Relaxed structures: F-43m GaAs(110) on Fm-3m Ba2MgWO6(100)

3 cells of GaAs(110) on 2 of Ba2MgWO6(100), with [001] along [011]; the film is strained by +1.1% and −4.7% in the plane and +0.5% along its normal. The learned potential PET-MAD placed the film on the substrate, for up to three pairs of terminations. DFT then relaxed up to 6 Å on each side of the interface, with the rest of the substrate held and the rest of the film rigid, and the same atoms of each slab alone.

The interface (36 As, 20 Ba, 36 Ga, 10 Mg, 60 O and 10 W atoms), relaxed in r2SCAN+rVV10:
172
Lattice="5.7104 0 0 0 11.4208 0 0 0 57.6" pbc="T T F"
O 1.333 1.329 6.974
O 4.382 1.331 6.981
Mg 2.857 2.856 6.993
O 1.334 4.377 6.98
O 4.381 4.378 6.978
O 1.333 7.04 6.974
O 4.382 7.041 6.981
Mg 2.857 8.567 6.993
O 1.334 10.087 6.98
O 4.381 10.089 6.978
W 0.002 5.709 7.155
W 0.002 11.42 7.155
Ba 2.858 0.002 8.935
Ba 0.002 2.855 8.937
Ba 2.858 5.713 8.935
Ba 0.002 8.565 8.937
O 0.004 5.709 8.985
O 0.004 11.42 8.985
O 2.855 2.853 9.077
O 2.855 8.564 9.077
O 1.493 1.492 11.019
O 4.216 1.49 11.019
W 2.855 2.855 11.012
O 1.493 4.217 11.019
O 4.219 4.215 11.017
O 1.493 7.203 11.019
O 4.216 7.2 11.019
W 2.855 8.566 11.012
O 1.493 9.927 11.019
O 4.219 9.926 11.017
Mg 5.71 -0.001 11.067
Mg 5.71 5.71 11.067
O 2.855 2.855 12.948
O 2.855 8.566 12.948
Ba 2.855 0 13.037
Ba 0 2.855 13.037
Ba 2.855 5.71 13.037
Ba 0 8.566 13.037
O 0 0 13.125
O 0 5.71 13.125
W 0 0 15.056
O 1.365 1.365 15.056
O 4.346 1.365 15.056
Mg 2.855 2.855 15.056
O 1.365 4.346 15.056
O 4.346 4.346 15.056
W 0 5.71 15.056
O 1.365 7.075 15.056
O 4.346 7.075 15.056
Mg 2.855 8.566 15.056
O 1.365 10.056 15.056
O 4.346 10.056 15.056
O 0 0 16.986
O 0 5.71 16.986
Ba 2.855 0 17.075
Ba 0 2.855 17.075
Ba 2.855 5.71 17.075
Ba 0 8.566 17.075
O 2.855 2.855 17.163
O 2.855 8.566 17.163
Mg 0 0 19.093
O 1.49 1.49 19.093
O 4.22 1.49 19.093
W 2.855 2.855 19.093
O 1.49 4.22 19.093
O 4.22 4.22 19.093
Mg 0 5.71 19.093
O 1.49 7.201 19.093
O 4.22 7.201 19.093
W 2.855 8.566 19.093
O 1.49 9.93 19.093
O 4.22 9.93 19.093
O 2.851 2.85 21.019
O 2.852 8.576 21.025
Ba 2.853 0.014 21.133
Ba 0.006 2.84 21.127
Ba 2.862 5.7 21.108
Ba 0.003 8.573 21.12
O 0.027 5.789 21.201
O 0.015 11.336 21.248
Mg 2.864 8.568 23.027
O 1.359 1.344 23.15
O 4.351 1.333 23.088
O 1.369 4.369 23.105
O 4.366 4.373 23.056
W 0.01 5.735 23.145
Mg 2.871 2.867 23.162
O 1.4 7.109 23.236
O 4.342 7.114 23.183
W 5.705 11.389 23.208
O 1.396 10.032 23.286
O 4.332 10.011 23.259
O 5.671 5.658 25.02
O 5.658 0.083 25.081
Ba 5.693 2.893 25.129
Ba 2.836 0.278 25.22
O 2.981 2.851 25.183
Ba 2.887 5.577 25.163
Ba 5.691 8.496 25.314
O 3.375 8.086 26.266
Ga 2.801 8.053 28.008
As 1.278 6.118 28.111
As 1.307 9.976 28.121
As 1.343 2.3 28.208
Ga 2.547 4.254 28.811
Ga 2.551 0.387 28.907
As 4.262 8.026 30.115
Ga 0.12 6.205 30.246
Ga 0.114 9.847 30.244
Ga 0.071 2.318 30.308
As 4.379 0.371 30.409
As 4.369 4.264 30.358
Ga 2.997 8.031 32.239
As 1.469 2.327 32.316
Ga 2.928 4.245 32.338
As 1.468 6.158 32.296
As 1.465 9.9 32.295
Ga 2.91 0.4 32.361
As 4.334 0.418 34.315
Ga 0.091 2.321 34.315
As 4.334 4.225 34.315
Ga 0.091 6.128 34.315
As 4.334 8.032 34.315
Ga 0.091 9.935 34.315
Ga 2.946 0.417 36.323
As 1.478 2.322 36.323
Ga 2.946 4.224 36.323
As 1.478 6.129 36.323
Ga 2.946 8.031 36.323
As 1.478 9.936 36.323
As 4.334 0.418 38.331
Ga 0.091 2.321 38.331
As 4.334 4.225 38.331
Ga 0.091 6.128 38.331
As 4.334 8.032 38.331
Ga 0.091 9.935 38.331
Ga 2.946 0.417 40.339
As 1.478 2.322 40.339
Ga 2.946 4.224 40.339
As 1.478 6.129 40.339
Ga 2.946 8.031 40.339
As 1.478 9.936 40.339
As 4.334 0.418 42.346
Ga 0.091 2.321 42.346
As 4.334 4.225 42.346
Ga 0.091 6.128 42.346
As 4.334 8.032 42.346
Ga 0.091 9.935 42.346
Ga 2.946 0.417 44.354
As 1.478 2.322 44.354
Ga 2.946 4.224 44.354
As 1.478 6.129 44.354
Ga 2.946 8.031 44.354
As 1.478 9.936 44.354
Ga 0.076 2.319 46.34
Ga 0.076 6.126 46.34
Ga 0.076 9.933 46.34
As 4.307 0.416 46.38
As 4.307 4.223 46.38
As 4.307 8.03 46.38
As 1.487 2.316 48.342
As 1.487 6.123 48.342
As 1.487 9.929 48.342
Ga 2.966 0.412 48.464
Ga 2.966 4.219 48.464
Ga 2.966 8.026 48.464
Ga 5.388 2.311 49.928
Ga 5.388 6.118 49.928
Ga 5.388 9.925 49.928
As 4.148 0.408 50.631
As 4.148 4.215 50.631
As 4.148 8.021 50.631

The strained slab of F-43m GaAs(110) alone (36 As and 36 Ga atoms), relaxed in r2SCAN+rVV10:
72
Lattice="5.7104 0 0 0 11.4208 0 0 0 35.84" pbc="T T F"
As 1.315 2.323 6.623
As 1.316 6.13 6.624
As 1.316 9.937 6.623
Ga 2.555 0.42 7.326
Ga 2.555 4.227 7.325
Ga 2.556 8.033 7.326
Ga 0.136 2.327 8.791
Ga 0.135 6.135 8.791
Ga 0.135 9.942 8.791
As 4.365 0.424 8.911
As 4.365 4.231 8.911
As 4.365 8.038 8.912
Ga 2.958 0.428 10.914
As 1.478 2.332 10.874
Ga 2.958 4.235 10.914
As 1.478 6.139 10.874
Ga 2.958 8.042 10.914
As 1.478 9.946 10.874
As 4.358 0.43 12.9
Ga 0.116 2.333 12.9
As 4.358 4.237 12.9
Ga 0.116 6.14 12.9
As 4.358 8.044 12.9
Ga 0.116 9.947 12.9
Ga 2.971 0.429 14.908
As 1.503 2.334 14.908
Ga 2.971 4.236 14.908
As 1.503 6.141 14.908
Ga 2.971 8.043 14.908
As 1.503 9.947 14.908
As 4.358 0.43 16.916
Ga 0.116 2.333 16.916
As 4.358 4.237 16.916
Ga 0.116 6.14 16.916
As 4.358 8.044 16.916
Ga 0.116 9.947 16.916
Ga 2.971 0.429 18.924
As 1.503 2.334 18.924
Ga 2.971 4.236 18.924
As 1.503 6.141 18.924
Ga 2.971 8.043 18.924
As 1.503 9.947 18.924
As 4.358 0.43 20.932
Ga 0.116 2.333 20.932
As 4.358 4.237 20.932
Ga 0.116 6.14 20.932
As 4.358 8.044 20.932
Ga 0.116 9.947 20.932
Ga 2.971 0.429 22.94
As 1.503 2.334 22.94
Ga 2.971 4.236 22.94
As 1.503 6.141 22.94
Ga 2.971 8.043 22.94
As 1.503 9.947 22.94
Ga 0.101 2.331 24.926
Ga 0.101 6.138 24.926
Ga 0.101 9.945 24.926
As 4.332 0.428 24.966
As 4.332 4.235 24.966
As 4.332 8.042 24.966
As 1.512 2.327 26.928
As 1.512 6.134 26.928
As 1.512 9.941 26.928
Ga 2.991 0.424 27.049
Ga 2.991 4.231 27.049
Ga 2.991 8.038 27.049
Ga 5.412 2.323 28.513
Ga 5.412 6.13 28.513
Ga 5.412 9.937 28.513
As 4.173 0.42 29.217
As 4.173 4.226 29.217
As 4.173 8.033 29.217

The interface (36 As, 20 Ba, 36 Ga, 10 Mg, 60 O and 10 W atoms), relaxed in r2SCAN+rVV10:
172
Lattice="5.7104 0 0 0 11.4208 0 0 0 60.48" pbc="T T F"
O 2.858 2.857 7.813
O 2.858 8.568 7.813
Ba 5.708 2.857 7.948
Ba 5.708 8.568 7.948
W 2.856 2.855 9.638
W 2.856 8.565 9.638
O 1.432 1.504 9.703
O 4.282 1.503 9.705
O 1.432 4.206 9.705
O 4.281 4.206 9.704
O 1.432 7.214 9.703
O 4.282 7.213 9.705
O 1.432 9.916 9.705
O 4.281 9.917 9.704
Mg 0.001 0.001 9.932
Mg 0.001 5.711 9.932
O 2.857 2.855 11.627
O 2.857 8.565 11.627
Ba 2.855 0.001 11.702
Ba 2.855 5.711 11.702
Ba 0 2.856 11.789
Ba 0 8.567 11.789
O 0 5.708 11.892
O 0 11.418 11.892
W 0 0 13.807
O 1.365 1.365 13.807
O 4.346 1.365 13.807
Mg 2.855 2.855 13.807
O 1.365 4.346 13.807
O 4.346 4.346 13.807
W 0 5.71 13.807
O 1.365 7.075 13.807
O 4.346 7.075 13.807
Mg 2.855 8.566 13.807
O 1.365 10.056 13.807
O 4.346 10.056 13.807
O 0 0 15.737
O 0 5.71 15.737
Ba 2.855 0 15.826
Ba 0 2.855 15.826
Ba 2.855 5.71 15.826
Ba 0 8.566 15.826
O 2.855 2.855 15.915
O 2.855 8.566 15.915
Mg 0 0 17.845
O 1.49 1.49 17.845
O 4.22 1.49 17.845
W 2.855 2.855 17.845
O 1.49 4.22 17.845
O 4.22 4.22 17.845
Mg 0 5.71 17.845
O 1.49 7.201 17.845
O 4.22 7.201 17.845
W 2.855 8.566 17.845
O 1.49 9.93 17.845
O 4.22 9.93 17.845
O 2.855 2.855 19.775
O 2.855 8.566 19.775
Ba 2.855 0 19.864
Ba 0 2.855 19.864
Ba 2.855 5.71 19.864
Ba 0 8.566 19.864
O 0 0 19.953
O 0 5.71 19.953
W 0 0 21.883
O 1.365 1.365 21.883
O 4.346 1.365 21.883
Mg 2.855 2.855 21.883
O 1.365 4.346 21.883
O 4.346 4.346 21.883
W 0 5.71 21.883
O 1.365 7.075 21.883
O 4.346 7.075 21.883
Mg 2.855 8.566 21.883
O 1.365 10.056 21.883
O 4.346 10.056 21.883
O 0.009 5.747 23.801
O 0.007 11.385 23.813
Ba 5.699 2.853 23.894
Ba 5.703 8.566 23.898
Ba 2.854 0.048 23.998
O 2.842 2.848 24.004
Ba 2.853 5.662 23.987
O 2.831 8.572 24.119
Mg 5.702 0.009 25.794
Mg 5.702 5.701 25.764
O 4.253 1.497 25.917
O 1.425 4.209 25.923
O 4.253 4.223 25.876
O 1.431 1.508 25.957
W 2.833 2.859 26.008
O 1.459 7.224 26.043
O 4.249 7.217 25.974
W 2.846 8.557 26.015
O 4.246 9.899 26.015
O 1.462 9.89 26.074
Ba 5.644 2.905 27.713
O 2.933 2.912 27.819
Ba 5.644 8.522 27.808
O 2.988 8.501 28.066
Ga 2.586 8.401 29.915
As 1.235 6.352 30.022
As 1.233 10.426 30.114
As 1.297 2.638 30.519
Ga 2.554 4.584 30.837
Ga 2.582 0.734 30.92
As 4.175 8.373 32.037
Ga 0.07 6.557 32.182
Ga 0.061 10.186 32.241
As 4.319 4.638 32.427
As 4.338 0.698 32.489
Ga 5.691 2.673 32.509
Ga 2.939 8.366 34.235
As 1.368 6.526 34.292
As 1.381 10.217 34.318
Ga 2.824 0.713 34.4
As 1.435 2.677 34.425
Ga 2.842 4.631 34.379
As 4.256 0.763 36.35
Ga 0.013 2.665 36.35
As 4.256 4.57 36.35
Ga 0.013 6.472 36.35
As 4.256 8.377 36.35
Ga 0.013 10.279 36.35
Ga 2.869 0.762 38.358
As 1.401 2.666 38.358
Ga 2.869 4.569 38.358
As 1.401 6.473 38.358
Ga 2.869 8.376 38.358
As 1.401 10.28 38.358
As 4.256 0.763 40.365
Ga 0.013 2.665 40.365
As 4.256 4.57 40.365
Ga 0.013 6.472 40.365
As 4.256 8.377 40.365
Ga 0.013 10.279 40.365
Ga 2.869 0.762 42.373
As 1.401 2.666 42.373
Ga 2.869 4.569 42.373
As 1.401 6.473 42.373
Ga 2.869 8.376 42.373
As 1.401 10.28 42.373
As 4.256 0.763 44.381
Ga 0.013 2.665 44.381
As 4.256 4.57 44.381
Ga 0.013 6.472 44.381
As 4.256 8.377 44.381
Ga 0.013 10.279 44.381
Ga 2.869 0.762 46.389
As 1.401 2.666 46.389
Ga 2.869 4.569 46.389
As 1.401 6.473 46.389
Ga 2.869 8.376 46.389
As 1.401 10.28 46.389
As 4.23 0.761 48.415
Ga 5.709 2.664 48.375
As 4.23 4.568 48.415
Ga 5.709 6.471 48.375
As 4.23 8.375 48.415
Ga 5.709 10.278 48.375
As 1.409 2.66 50.377
As 1.409 6.467 50.377
As 1.409 10.274 50.377
Ga 2.889 0.757 50.498
Ga 2.889 4.564 50.498
Ga 2.889 8.371 50.498
Ga 5.31 2.656 51.962
Ga 5.31 6.463 51.962
Ga 5.31 10.27 51.962
As 4.071 0.752 52.666
As 4.071 4.559 52.666
As 4.071 8.366 52.666

The interface (36 As, 20 Ba, 36 Ga, 10 Mg, 60 O and 10 W atoms), relaxed in r2SCAN+rVV10:
172
Lattice="5.7104 0 0 0 11.4208 0 0 0 57.6" pbc="T T F"
O 5.702 5.709 7.159
O 5.702 11.419 7.159
Ba 2.865 0.004 7.343
Ba 0.002 2.854 7.342
Ba 2.865 5.715 7.343
Ba 0.002 8.564 7.342
O 2.856 2.852 7.371
O 2.856 8.562 7.371
Mg 0 0 9.203
Mg 0 5.711 9.203
O 1.496 1.495 9.296
O 4.215 1.493 9.298
W 2.856 2.856 9.302
O 1.496 4.214 9.295
O 4.217 4.213 9.295
O 1.496 7.205 9.296
O 4.215 7.203 9.298
W 2.856 8.567 9.302
O 1.496 9.924 9.295
O 4.217 9.924 9.295
O 2.856 2.855 11.234
O 2.856 8.566 11.234
Ba 2.857 0.002 11.329
Ba 0 2.856 11.33
Ba 2.857 5.713 11.329
Ba 0 8.567 11.33
O 0.001 5.708 11.422
O 0.001 11.418 11.422
W 0 0 13.344
O 1.365 1.365 13.344
O 4.346 1.365 13.344
Mg 2.855 2.855 13.344
O 1.365 4.346 13.344
O 4.346 4.346 13.344
W 0 5.71 13.344
O 1.365 7.075 13.344
O 4.346 7.075 13.344
Mg 2.855 8.566 13.344
O 1.365 10.056 13.344
O 4.346 10.056 13.344
O 0 0 15.274
O 0 5.71 15.274
Ba 2.855 0 15.363
Ba 0 2.855 15.363
Ba 2.855 5.71 15.363
Ba 0 8.566 15.363
O 2.855 2.855 15.452
O 2.855 8.566 15.452
Mg 0 0 17.382
O 1.49 1.49 17.382
O 4.22 1.49 17.382
W 2.855 2.855 17.382
O 1.49 4.22 17.382
O 4.22 4.22 17.382
Mg 0 5.71 17.382
O 1.49 7.201 17.382
O 4.22 7.201 17.382
W 2.855 8.566 17.382
O 1.49 9.93 17.382
O 4.22 9.93 17.382
O 2.855 2.855 19.312
O 2.855 8.566 19.312
Ba 2.855 0 19.401
Ba 0 2.855 19.401
Ba 2.855 5.71 19.401
Ba 0 8.566 19.401
O 0 0 19.49
O 0 5.71 19.49
W 5.706 0 21.425
O 4.347 1.369 21.408
Mg 2.87 2.871 21.394
O 4.335 4.337 21.383
W 5.68 5.71 21.44
O 4.335 7.084 21.383
Mg 2.87 8.55 21.394
O 4.347 10.052 21.408
O 1.372 1.375 21.455
O 1.365 4.35 21.472
O 1.365 7.071 21.472
O 1.372 10.046 21.455
O 5.667 0 23.324
O 5.579 5.71 23.33
Ba 2.872 0 23.408
Ba 0.02 2.88 23.479
Ba 2.793 5.71 23.464
Ba 0.02 8.541 23.479
O 3.071 2.998 23.657
O 3.071 8.422 23.657
O 1.454 1.422 25.251
O 1.454 9.999 25.25
Mg 5.67 0 25.413
O 4.171 1.43 25.424
O 1.516 4.128 25.376
O 1.516 7.292 25.376
O 4.17 9.991 25.424
W 2.782 2.671 25.49
W 2.782 8.75 25.49
Mg 0.763 5.71 26.194
O 3.812 3.737 26.653
O 3.812 7.685 26.653
As 1.708 1.899 28.261
As 1.707 9.524 28.261
Ga 3.194 3.794 28.481
As 1.767 5.711 28.505
Ga 3.194 7.629 28.481
Ga 2.991 0.001 28.846
As 4.785 0.001 30.442
Ga 0.507 1.946 30.389
As 4.72 3.813 30.39
As 4.72 7.609 30.39
Ga 0.507 9.476 30.389
Ga 0.47 5.711 30.495
Ga 3.354 0.001 32.438
As 1.874 1.901 32.421
Ga 3.353 3.797 32.417
Ga 3.354 7.626 32.417
As 1.874 9.521 32.421
As 1.89 5.711 32.46
As 4.738 0.001 34.434
Ga 0.495 1.903 34.434
As 4.738 3.808 34.434
Ga 0.495 5.71 34.434
As 4.738 7.615 34.434
Ga 0.495 9.517 34.434
Ga 3.35 0 36.442
As 1.883 1.904 36.442
Ga 3.35 3.807 36.442
As 1.883 5.711 36.442
Ga 3.35 7.614 36.442
As 1.883 9.518 36.442
As 4.738 0.001 38.45
Ga 0.495 1.903 38.45
As 4.738 3.808 38.45
Ga 0.495 5.71 38.45
As 4.738 7.615 38.45
Ga 0.495 9.517 38.45
Ga 3.35 0 40.458
As 1.883 1.904 40.458
Ga 3.35 3.807 40.458
As 1.883 5.711 40.458
Ga 3.35 7.614 40.458
As 1.883 9.518 40.458
As 4.738 0.001 42.466
Ga 0.495 1.903 42.466
As 4.738 3.808 42.466
Ga 0.495 5.71 42.466
As 4.738 7.615 42.466
Ga 0.495 9.517 42.466
Ga 3.35 0 44.474
As 1.883 1.904 44.474
Ga 3.35 3.807 44.474
As 1.883 5.711 44.474
Ga 3.35 7.614 44.474
As 1.883 9.518 44.474
As 4.712 -0.001 46.499
Ga 0.48 1.902 46.46
As 4.712 3.806 46.499
Ga 0.48 5.709 46.46
As 4.712 7.613 46.499
Ga 0.48 9.516 46.46
As 1.891 1.898 48.462
As 1.891 5.705 48.462
As 1.891 9.512 48.462
Ga 3.371 3.802 48.583
Ga 3.371 7.609 48.583
Ga 3.371 11.416 48.583
Ga 0.082 1.894 50.047
Ga 0.082 5.701 50.047
Ga 0.082 9.508 50.047
As 4.553 3.797 50.75
As 4.553 7.604 50.75
As 4.553 11.411 50.75
